Relaxed structures: P63/mmc TaS2(0001) on P-3m1 Ta2C(01-11)

7 cells of TaS2(0001) on 4 of Ta2C(01-11), with [1-100] along [1-213]; the film is strained by +4.0% and +0.3% in the plane and −1.5% along its normal. The learned potential PET-MAD placed the film on the substrate, for up to three pairs of terminations. DFT then relaxed up to 6 Å on each side of the interface, with the rest of the substrate held and the rest of the film rigid, and the same atoms of each slab alone.

The interface (20 C, 28 S and 54 Ta atoms), relaxed in r2SCAN+rVV10:
102
Lattice="-1.5513 5.6192 0 -10.8592 -5.6192 0 0 0 34.56" pbc="T T F"
C -10.858 -0.392 6.831
C -7.756 -0.392 6.831
C -4.653 -0.392 6.831
C -1.55 -0.392 6.831
Ta -10.857 -4.558 6.873
Ta -9.306 1.061 6.873
Ta -6.203 1.061 6.873
Ta -3.1 1.061 6.873
Ta -9.308 -1.879 7.132
Ta -6.206 -1.879 7.132
Ta -4.654 3.74 7.132
Ta -1.552 3.74 7.132
Ta -10.859 -0.236 9.134
Ta -7.756 -0.236 9.134
Ta -4.654 -0.236 9.134
Ta -1.551 -0.236 9.134
C -9.308 -1.758 9.251
C -6.205 -1.758 9.251
C -4.654 3.861 9.251
C -1.551 3.861 9.251
Ta -10.861 -3.29 9.43
Ta -7.758 -3.29 9.43
Ta -6.207 2.329 9.43
Ta -3.104 2.329 9.43
Ta -9.308 -1.522 11.435
Ta -6.205 -1.521 11.435
Ta -3.103 -1.522 11.435
Ta -1.551 4.098 11.435
C -10.859 -3.05 11.623
C -7.757 -3.05 11.623
C -6.205 2.57 11.623
C -3.103 2.57 11.623
Ta -9.308 -4.578 11.811
Ta -7.757 1.042 11.811
Ta -4.654 1.042 11.811
Ta -1.551 1.042 11.811
Ta -10.868 -2.806 13.808
Ta -7.749 -2.813 13.819
Ta -6.2 2.803 13.811
Ta -3.106 2.8 13.787
C -9.303 -4.354 13.989
C -7.761 1.259 14.003
C -4.661 1.261 13.97
C -1.551 1.274 13.977
Ta -3.101 -0.256 14.117
Ta -1.551 5.356 14.125
Ta -9.309 -0.295 14.153
Ta -6.215 -0.279 14.156
Ta -9.292 -4.184 16.11
Ta -7.757 1.399 16.137
Ta -4.655 1.441 16.134
Ta -1.538 1.446 16.16
C -9.353 -0.074 16.309
C -6.191 -0.043 16.327
C -3.09 -0.015 16.288
C -1.57 5.582 16.308
Ta -3.134 4.09 16.433
Ta -4.608 -1.49 16.541
Ta -10.899 -1.497 16.611
Ta -7.738 -1.463 16.73
S -9.029 -2.98 18.461
S -5.654 -2.243 18.626
S -8.068 0.312 18.703
S -4.719 1.126 18.736
S -1.417 1.809 18.742
S -3.765 4.2 18.826
S -11.384 -0.623 18.869
Ta -7.552 -1.657 20.156
Ta -4.219 -0.826 20.216
Ta -10.826 -2.482 20.293
Ta -9.931 0.762 20.274
Ta -6.634 1.534 20.269
Ta -3.304 2.328 20.341
Ta -0.869 -0.009 20.367
S -8.896 -2.973 21.715
S -5.66 -2.172 21.691
S -11.333 -0.59 21.822
S -8.05 0.181 21.756
S -4.761 0.991 21.791
S -1.387 1.86 21.839
S -3.893 4.237 21.798
S -10.411 -4.292 24.697
S -7.086 -3.489 24.697
S -9.524 -1.081 24.697
S -6.2 -0.278 24.697
S -2.876 0.525 24.697
S -5.314 2.933 24.697
S -1.989 3.736 24.697
Ta -10.938 -2.415 26.219
Ta -7.613 -1.612 26.219
Ta -4.289 -0.809 26.219
Ta -0.965 -0.006 26.219
Ta -10.051 0.796 26.219
Ta -6.727 1.599 26.219
Ta -3.403 2.402 26.219
S -10.405 -4.287 27.756
S -7.081 -3.485 27.756
S -9.519 -1.076 27.756
S -6.195 -0.274 27.756
S -2.871 0.529 27.756
S -5.308 2.937 27.756
S -1.984 3.74 27.756

The strained slab of P63/mmc TaS2(0001) alone (28 S and 14 Ta atoms), relaxed in r2SCAN+rVV10:
42
Lattice="-1.5513 5.6192 0 -10.8592 -5.6192 0 0 0 22.4" pbc="T T F"
S -8.951 -2.994 6.64
S -5.627 -2.191 6.64
S -11.389 -0.586 6.64
S -8.064 0.217 6.64
S -4.74 1.02 6.64
S -1.416 1.823 6.64
S -3.854 4.231 6.64
Ta -10.861 -2.458 8.178
Ta -7.537 -1.655 8.178
Ta -4.213 -0.852 8.177
Ta -0.888 -0.049 8.178
Ta -9.975 0.753 8.178
Ta -6.65 1.556 8.177
Ta -3.326 2.359 8.177
S -8.952 -2.995 9.707
S -5.628 -2.192 9.707
S -11.39 -0.587 9.707
S -8.065 0.216 9.707
S -4.741 1.019 9.707
S -1.417 1.822 9.707
S -3.855 4.23 9.707
S -10.412 -4.301 12.682
S -7.088 -3.498 12.682
S -9.525 -1.09 12.682
S -6.201 -0.287 12.682
S -2.877 0.515 12.682
S -5.315 2.924 12.682
S -1.991 3.726 12.682
Ta -10.939 -2.424 14.204
Ta -7.614 -1.621 14.204
Ta -4.29 -0.819 14.204
Ta -0.966 -0.016 14.204
Ta -10.052 0.787 14.204
Ta -6.728 1.59 14.204
Ta -3.404 2.392 14.204
S -10.407 -4.297 15.742
S -7.083 -3.494 15.742
S -9.52 -1.086 15.742
S -6.196 -0.283 15.742
S -2.872 0.52 15.742
S -5.31 2.928 15.742
S -1.985 3.731 15.742
